Relaxed structures from a DFT study of Hhfac adsorbed on Rh(111)

They can include metastable forms and reference structures, such as a clean host or a free molecule. Learned potentials proposed many of the starting structures, and made any amorphous part.

A slab (C5F6H2O2Rh100), relaxed in rev-vdW-DF2 with the first 50 atoms held:
115
Lattice="13.4753 0 0 -6.7377 11.67 0 0 0 25" pbc="T T F"
Rh 0 1.556 6
Rh 2.695 1.556 6
Rh 5.39 1.556 6
Rh 8.085 1.556 6
Rh 10.78 1.556 6
Rh -1.347 3.89 6
Rh 1.348 3.89 6
Rh 4.043 3.89 6
Rh 6.738 3.89 6
Rh 9.433 3.89 6
Rh -2.695 6.224 6
Rh 0 6.224 6
Rh 2.695 6.224 6
Rh 5.39 6.224 6
Rh 8.085 6.224 6
Rh -4.043 8.558 6
Rh -1.347 8.558 6
Rh 1.348 8.558 6
Rh 4.043 8.558 6
Rh 6.738 8.558 6
Rh -5.39 10.892 6
Rh -2.695 10.892 6
Rh 0 10.892 6
Rh 2.695 10.892 6
Rh 5.39 10.892 6
Rh 1.348 0.778 8.2
Rh 4.043 0.778 8.2
Rh 6.738 0.778 8.2
Rh 9.433 0.778 8.2
Rh 12.128 0.778 8.2
Rh 0 3.112 8.2
Rh 2.695 3.112 8.2
Rh 5.39 3.112 8.2
Rh 8.085 3.112 8.2
Rh 10.78 3.112 8.2
Rh -1.347 5.446 8.2
Rh 1.348 5.446 8.2
Rh 4.043 5.446 8.2
Rh 6.738 5.446 8.2
Rh 9.433 5.446 8.2
Rh -2.695 7.78 8.2
Rh 0 7.78 8.2
Rh 2.695 7.78 8.2
Rh 5.39 7.78 8.2
Rh 8.085 7.78 8.2
Rh -4.043 10.114 8.2
Rh -1.347 10.114 8.2
Rh 1.348 10.114 8.2
Rh 4.043 10.114 8.2
Rh 6.738 10.114 8.2
Rh 8.079 0.002 10.354
Rh 10.777 0 10.355
Rh -1.347 2.334 10.355
Rh 1.351 2.335 10.359
Rh 4.047 2.342 10.361
Rh 6.736 2.346 10.361
Rh 9.431 2.337 10.356
Rh -2.696 4.67 10.353
Rh 0.004 4.669 10.356
Rh 2.702 4.672 10.36
Rh 5.396 4.682 10.368
Rh 8.083 4.676 10.371
Rh -1.352 7.001 10.356
Rh 1.355 7.004 10.358
Rh 4.059 6.996 10.374
Rh 6.747 6.991 10.374
Rh 9.418 6.993 10.386
Rh -2.727 9.32 10.395
Rh -0.007 9.336 10.354
Rh 2.698 9.334 10.358
Rh 5.394 9.329 10.358
Rh 8.069 9.317 10.396
Rh -4.046 11.666 10.357
Rh -1.355 11.668 10.357
Rh 6.737 11.667 10.356
Rh 8.085 1.548 12.526
Rh 0.005 1.561 12.524
Rh 2.704 1.565 12.53
Rh 5.388 1.553 12.529
Rh 10.781 1.556 12.526
Rh -1.331 3.88 12.519
Rh 1.354 3.89 12.526
Rh 4.047 3.9 12.534
Rh 6.735 3.858 12.52
Rh 9.45 3.859 12.517
Rh -2.644 6.214 12.511
Rh 0.018 6.224 12.524
Rh 2.696 6.22 12.526
Rh -1.336 8.563 12.526
Rh 1.337 8.563 12.523
Rh 4.006 8.586 12.517
Rh 6.683 8.612 12.536
Rh -5.382 10.924 12.524
Rh -2.691 10.902 12.532
Rh -0.002 10.894 12.526
Rh 2.682 10.903 12.524
Rh 5.376 10.924 12.518
Rh -4.037 8.562 12.599
Rh 8.143 6.166 12.712
Rh 5.393 6.266 12.661
O 6.272 8.289 14.535
C 6.007 6.942 14.598
C 7.209 6.087 14.672
C 8.546 6.624 14.732
O 8.796 7.997 14.856
H 7.865 8.41 14.87
H 7.068 5.075 15.064
F -2.632 6.197 15.273
F 9.434 4.523 15.446
F 3.809 7.335 15.481
C 9.56 5.865 15.578
F 4.642 5.321 15.721
C 4.953 6.641 15.67
F 9.381 6.16 16.885
F 5.429 6.985 16.897

A slab (C5F6H2O2Rh100), relaxed in rev-vdW-DF2 with the first 50 atoms held:
115
Lattice="13.4753 0 0 -6.7377 11.67 0 0 0 25" pbc="T T F"
Rh 0 1.556 6
Rh 2.695 1.556 6
Rh 5.39 1.556 6
Rh 8.085 1.556 6
Rh 10.78 1.556 6
Rh -1.347 3.89 6
Rh 1.348 3.89 6
Rh 4.043 3.89 6
Rh 6.738 3.89 6
Rh 9.433 3.89 6
Rh -2.695 6.224 6
Rh 0 6.224 6
Rh 2.695 6.224 6
Rh 5.39 6.224 6
Rh 8.085 6.224 6
Rh -4.043 8.558 6
Rh -1.347 8.558 6
Rh 1.348 8.558 6
Rh 4.043 8.558 6
Rh 6.738 8.558 6
Rh -5.39 10.892 6
Rh -2.695 10.892 6
Rh 0 10.892 6
Rh 2.695 10.892 6
Rh 5.39 10.892 6
Rh 1.348 0.778 8.2
Rh 4.043 0.778 8.2
Rh 6.738 0.778 8.2
Rh 9.433 0.778 8.2
Rh 12.128 0.778 8.2
Rh 0 3.112 8.2
Rh 2.695 3.112 8.2
Rh 5.39 3.112 8.2
Rh 8.085 3.112 8.2
Rh 10.78 3.112 8.2
Rh -1.347 5.446 8.2
Rh 1.348 5.446 8.2
Rh 4.043 5.446 8.2
Rh 6.738 5.446 8.2
Rh 9.433 5.446 8.2
Rh -2.695 7.78 8.2
Rh 0 7.78 8.2
Rh 2.695 7.78 8.2
Rh 5.39 7.78 8.2
Rh 8.085 7.78 8.2
Rh -4.043 10.114 8.2
Rh -1.347 10.114 8.2
Rh 1.348 10.114 8.2
Rh 4.043 10.114 8.2
Rh 6.738 10.114 8.2
Rh -0.003 0.004 10.352
Rh 2.697 0.003 10.35
Rh 10.777 0.001 10.355
Rh -1.353 2.341 10.354
Rh 1.349 2.336 10.355
Rh 4.057 2.323 10.375
Rh 6.725 2.32 10.375
Rh 9.422 2.331 10.361
Rh -2.695 4.679 10.36
Rh -0.004 4.679 10.355
Rh 2.698 4.661 10.357
Rh 5.391 4.659 10.361
Rh 8.08 4.66 10.362
Rh -4.041 7.006 10.358
Rh -1.348 7.043 10.406
Rh 1.346 7.005 10.355
Rh 4.044 6.998 10.356
Rh 6.739 6.998 10.359
Rh -5.386 9.337 10.356
Rh 0 9.348 10.382
Rh 2.693 9.337 10.353
Rh 5.391 9.335 10.355
Rh -2.683 9.351 10.398
Rh -1.336 11.665 10.372
Rh 1.339 11.667 10.372
Rh -0.013 1.562 12.524
Rh 2.655 1.58 12.508
Rh 8.115 1.577 12.521
Rh 10.79 1.563 12.526
Rh -1.349 3.892 12.527
Rh 1.338 3.896 12.523
Rh 4.05 3.885 12.529
Rh 6.731 3.877 12.538
Rh 9.437 3.896 12.531
Rh -2.701 6.223 12.536
Rh 0.002 6.215 12.527
Rh 2.708 6.205 12.522
Rh 5.394 6.217 12.527
Rh 8.08 6.209 12.53
Rh -4.068 8.534 12.526
Rh 1.389 8.518 12.507
Rh 4.062 8.548 12.519
Rh 6.737 8.552 12.524
Rh -5.423 10.892 12.514
Rh -2.775 10.906 12.514
Rh 2.74 10.895 12.517
Rh 5.395 10.893 12.525
Rh 5.349 1.507 12.688
Rh -1.344 8.578 12.654
Rh 0.098 10.884 12.69
C 5.161 0.63 14.607
O -2.666 11.362 14.63
O -1.181 9.319 14.685
C -0.134 10.173 14.711
C -0.274 11.616 14.679
H -2.265 10.436 14.855
H 7.286 0.532 15.099
F 1.386 8.374 15.214
F 2.14 10.418 15.477
F 3.74 2.301 15.569
C 1.03 9.642 15.555
C 4.919 1.658 15.713
F 5.907 2.583 15.749
F 4.894 1.049 16.93
F 0.656 9.606 16.853

A slab (C5F6H2O2Rh100), relaxed in rev-vdW-DF2 with the first 50 atoms held:
115
Lattice="13.4753 0 0 -6.7377 11.67 0 0 0 25" pbc="T T F"
Rh 0 1.556 6
Rh 2.695 1.556 6
Rh 5.39 1.556 6
Rh 8.085 1.556 6
Rh 10.78 1.556 6
Rh -1.347 3.89 6
Rh 1.348 3.89 6
Rh 4.043 3.89 6
Rh 6.738 3.89 6
Rh 9.433 3.89 6
Rh -2.695 6.224 6
Rh 0 6.224 6
Rh 2.695 6.224 6
Rh 5.39 6.224 6
Rh 8.085 6.224 6
Rh -4.043 8.558 6
Rh -1.347 8.558 6
Rh 1.348 8.558 6
Rh 4.043 8.558 6
Rh 6.738 8.558 6
Rh -5.39 10.892 6
Rh -2.695 10.892 6
Rh 0 10.892 6
Rh 2.695 10.892 6
Rh 5.39 10.892 6
Rh 1.348 0.778 8.2
Rh 4.043 0.778 8.2
Rh 6.738 0.778 8.2
Rh 9.433 0.778 8.2
Rh 12.128 0.778 8.2
Rh 0 3.112 8.2
Rh 2.695 3.112 8.2
Rh 5.39 3.112 8.2
Rh 8.085 3.112 8.2
Rh 10.78 3.112 8.2
Rh -1.347 5.446 8.2
Rh 1.348 5.446 8.2
Rh 4.043 5.446 8.2
Rh 6.738 5.446 8.2
Rh 9.433 5.446 8.2
Rh -2.695 7.78 8.2
Rh 0 7.78 8.2
Rh 2.695 7.78 8.2
Rh 5.39 7.78 8.2
Rh 8.085 7.78 8.2
Rh -4.043 10.114 8.2
Rh -1.347 10.114 8.2
Rh 1.348 10.114 8.2
Rh 4.043 10.114 8.2
Rh 6.738 10.114 8.2
Rh 6.742 2.337 10.348
Rh 5.39 -0.001 10.355
Rh 8.092 0.023 10.391
Rh 10.779 0.029 10.401
Rh 13.469 -0.001 10.355
Rh 1.339 2.333 10.357
Rh 4.043 2.334 10.354
Rh 9.441 2.337 10.374
Rh 12.116 2.329 10.374
Rh -2.688 4.657 10.371
Rh -0.014 4.66 10.38
Rh 2.699 4.668 10.353
Rh 5.419 4.653 10.401
Rh 8.093 4.667 10.358
Rh -1.348 6.997 10.357
Rh 1.349 6.999 10.354
Rh 4.048 6.999 10.36
Rh 6.738 6.998 10.362
Rh 9.434 6.997 10.356
Rh -2.696 9.334 10.357
Rh 0.003 9.336 10.353
Rh 2.697 9.349 10.358
Rh 5.386 9.343 10.359
Rh 8.082 9.333 10.355
Rh -4.046 11.669 10.356
Rh 0.025 1.536 12.512
Rh 5.341 1.529 12.514
Rh 8.01 1.509 12.541
Rh 2.688 1.552 12.522
Rh 1.367 3.896 12.522
Rh 4.03 3.886 12.527
Rh -2.694 6.243 12.527
Rh 0.013 6.239 12.526
Rh 2.699 6.224 12.525
Rh 5.393 6.219 12.532
Rh 8.082 6.255 12.524
Rh -4.043 8.559 12.525
Rh -1.347 8.553 12.528
Rh 1.349 8.553 12.527
Rh 4.042 8.552 12.529
Rh 6.729 8.562 12.53
Rh -5.388 10.881 12.521
Rh -2.703 10.879 12.525
Rh -0.015 10.861 12.526
Rh 2.686 10.875 12.536
Rh 5.389 10.877 12.53
Rh -1.321 3.909 12.56
Rh 6.733 3.867 12.599
Rh 9.432 3.943 12.583
Rh 10.78 1.575 12.802
O 7.641 2.773 14.249
C 8.932 3.264 14.483
C 9.88 2.115 14.687
C 11.307 2.192 14.748
O -1.484 3.439 14.735
H -2.054 4.13 15.149
H 9.423 1.235 15.157
F -0.108 1.178 15.408
F 7.915 5.211 15.462
C 8.85 4.265 15.642
F 11.537 0.002 15.669
C 12.045 1.253 15.692
F 10.05 4.934 15.844
F 8.579 3.636 16.808
F 11.942 1.712 16.967

A slab (C5F6H2O2Rh100), relaxed in rev-vdW-DF2 with the first 50 atoms held:
115
Lattice="13.4753 0 0 -6.7377 11.67 0 0 0 25" pbc="T T F"
Rh 0 1.556 6
Rh 2.695 1.556 6
Rh 5.39 1.556 6
Rh 8.085 1.556 6
Rh 10.78 1.556 6
Rh -1.347 3.89 6
Rh 1.348 3.89 6
Rh 4.043 3.89 6
Rh 6.738 3.89 6
Rh 9.433 3.89 6
Rh -2.695 6.224 6
Rh 0 6.224 6
Rh 2.695 6.224 6
Rh 5.39 6.224 6
Rh 8.085 6.224 6
Rh -4.043 8.558 6
Rh -1.347 8.558 6
Rh 1.348 8.558 6
Rh 4.043 8.558 6
Rh 6.738 8.558 6
Rh -5.39 10.892 6
Rh -2.695 10.892 6
Rh 0 10.892 6
Rh 2.695 10.892 6
Rh 5.39 10.892 6
Rh 1.348 0.778 8.2
Rh 4.043 0.778 8.2
Rh 6.738 0.778 8.2
Rh 9.433 0.778 8.2
Rh 12.128 0.778 8.2
Rh 0 3.112 8.2
Rh 2.695 3.112 8.2
Rh 5.39 3.112 8.2
Rh 8.085 3.112 8.2
Rh 10.78 3.112 8.2
Rh -1.347 5.446 8.2
Rh 1.348 5.446 8.2
Rh 4.043 5.446 8.2
Rh 6.738 5.446 8.2
Rh 9.433 5.446 8.2
Rh -2.695 7.78 8.2
Rh 0 7.78 8.2
Rh 2.695 7.78 8.2
Rh 5.39 7.78 8.2
Rh 8.085 7.78 8.2
Rh -4.043 10.114 8.2
Rh -1.347 10.114 8.2
Rh 1.348 10.114 8.2
Rh 4.043 10.114 8.2
Rh 6.738 10.114 8.2
Rh 0.001 0 10.353
Rh -1.342 2.341 10.358
Rh 1.349 2.345 10.36
Rh 4.043 2.335 10.359
Rh 6.737 2.333 10.359
Rh 9.434 2.332 10.356
Rh -2.692 4.669 10.356
Rh 0.001 4.69 10.379
Rh 2.691 4.688 10.381
Rh 5.386 4.67 10.359
Rh 8.084 4.668 10.359
Rh -4.039 7 10.361
Rh -1.341 7.001 10.359
Rh 1.34 7.01 10.368
Rh 4.017 6.994 10.393
Rh 6.732 7 10.359
Rh -5.389 9.333 10.355
Rh -2.684 9.328 10.37
Rh -0.001 9.328 10.354
Rh 2.675 9.326 10.385
Rh 5.38 9.326 10.359
Rh -4.038 11.667 10.355
Rh -1.334 11.661 10.383
Rh 1.342 11.664 10.368
Rh 4.041 11.667 10.35
Rh 0 1.545 12.524
Rh 2.698 1.542 12.526
Rh 5.389 1.562 12.53
Rh 8.091 1.567 12.527
Rh 10.791 1.563 12.526
Rh -1.357 3.881 12.528
Rh 1.35 3.85 12.524
Rh 4.057 3.873 12.528
Rh 6.742 3.888 12.528
Rh 9.431 3.885 12.526
Rh -2.704 6.205 12.525
Rh 5.407 6.22 12.527
Rh 8.085 6.222 12.53
Rh -4.051 8.555 12.528
Rh -1.396 8.554 12.521
Rh 4.078 8.569 12.527
Rh 6.749 8.558 12.528
Rh -5.389 10.889 12.524
Rh -2.707 10.896 12.529
Rh 2.733 10.932 12.516
Rh 5.401 10.896 12.523
Rh 0.007 6.198 12.629
Rh 2.697 6.199 12.604
Rh 1.385 8.627 12.632
Rh -0.007 10.896 12.572
C 0.314 7.823 14.515
O 2.067 6.122 14.556
C 0.764 6.421 14.615
C 1.15 9.012 14.644
H -0.743 7.993 14.783
O 0.331 10.179 14.823
H 0.904 10.91 15.142
F 3.403 8.363 15.31
F 0.23 4.247 15.475
C 2.316 9.073 15.643
C 0.027 5.57 15.661
F -1.313 5.792 15.658
F 2.723 10.38 15.776
F 0.478 5.873 16.904
F 1.916 8.665 16.868
